Relaxed surfaces of Mg2ZrIn4 (I4/mmm)

Miller indices refer to the conventional cell with roughly a = 6.4 Å, c = 8.3 Å. A slab's termination, or an adsorbate's site, needn't be the most stable one. Unless it was free, the lattice is the bulk crystal's, which may come from another functional.

A (201) slab (32 In, 16 Mg and 8 Zr atoms), relaxed in r2SCAN+rVV10 with the first 25 atoms held:
56
Lattice="6.3171 0 0 0 17.8392 0 0 0 28.2924" pbc="T T F"
In 1.579 3.055 11.931
In 4.738 3.055 11.931
In 1.579 11.974 11.931
In 4.738 11.974 11.931
Mg 0 0.545 12.669
Zr 3.159 0.545 12.669
Mg 3.159 9.465 12.669
In 1.579 6.955 13.408
In 4.738 6.955 13.408
In 1.579 15.875 13.408
In 4.738 15.875 13.408
Mg 0 4.446 14.146
Zr 0 13.365 14.146
Mg 3.159 13.365 14.146
In 1.579 1.936 14.885
In 4.738 1.936 14.885
In 1.579 10.856 14.885
In 4.738 10.856 14.885
Mg 0 8.346 15.623
Zr 3.159 8.346 15.623
Mg 3.159 17.266 15.623
In 1.579 5.837 16.362
In 4.738 5.837 16.362
In 1.579 14.756 16.362
In 4.738 14.756 16.362
In 1.656 0.025 7.517
In 4.661 0.025 7.517
Mg 3.159 15.297 8.034
Zr 0 15.621 8.356
In 1.563 12.981 8.823
In 4.755 12.981 8.823
Mg 0 10.47 9.526
Mg 3.159 1.671 9.734
Zr 3.159 10.605 9.867
In 1.561 8.039 10.337
In 4.756 8.039 10.337
In 1.609 16.948 10.464
In 4.708 16.948 10.464
Mg 3.159 5.481 11
Mg 0 14.427 11.171
Zr 0 5.576 11.334
Zr 0 3.302 17.066
Mg 3.159 3.34 17.234
Mg 0 12.348 17.225
In 1.549 0.786 17.814
In 4.768 0.786 17.814
In 1.625 9.939 17.801
In 4.692 9.939 17.801
Zr 3.159 16.237 18.503
Mg 3.159 7.343 18.646
Mg 0 15.728 18.641
In 1.481 5.01 19.299
In 4.836 5.01 19.299
Mg 0 2.26 19.96
In 1.502 17.384 20.633
In 4.815 17.384 20.633

A (201) slab (32 In, 16 Mg and 8 Zr atoms), relaxed in r2SCAN+rVV10:
56
Lattice="6.3171 0 0 0 17.8392 0 0 0 26.8155" pbc="T T F"
In 4.088 0.979 7.666
Mg 5.763 16.551 8.238
In 6.296 11.012 8.274
Mg 3.118 7.811 8.402
Zr 6.282 7.99 8.414
In 1.525 5.332 8.711
In 4.698 5.324 8.675
In 4.847 13.773 9.04
In 1.455 13.856 9.095
Mg 6.29 2.796 9.235
Mg 3.112 11.506 9.549
Zr 3.123 2.875 9.705
In 1.581 0.337 10.027
In 1.536 9.23 10.538
In 4.713 9.222 10.529
In 4.831 0.487 10.618
Mg 3.18 15.707 10.921
Mg 6.265 6.666 11.152
Zr 0.017 15.646 11.179
In 4.765 4.119 11.804
In 1.527 4.2 11.791
In 4.697 13.139 11.976
In 1.614 13.21 12.087
Mg 2.922 1.612 12.603
Zr 3.133 10.64 12.721
Mg 6.299 10.639 12.783
In 1.559 8.069 13.401
In 4.718 8.078 13.415
In 1.638 16.858 13.417
In 4.797 17.128 13.399
Mg 3.14 5.508 14.032
Zr 6.292 5.507 14.095
Mg 6.08 14.535 14.212
In 4.772 2.938 14.728
In 1.538 3.008 14.839
In 4.685 11.948 15.024
In 1.607 12.028 15.012
Zr 3.176 0.501 15.636
Mg 3.106 9.481 15.664
Mg 0.021 0.441 15.895
In 1.672 15.661 16.198
In 1.555 6.925 16.286
In 4.694 6.917 16.277
In 4.739 15.811 16.788
Zr 6.282 13.272 17.111
Mg 6.27 4.642 17.267
Mg 3.132 13.351 17.58
In 4.613 2.292 17.72
In 1.688 2.375 17.775
In 1.54 10.823 18.141
In 4.683 10.816 18.104
Zr 3.123 8.157 18.402
Mg 6.276 8.336 18.414
In 3.137 5.136 18.542
Mg 2.605 17.435 18.577
In 0.929 15.169 19.149
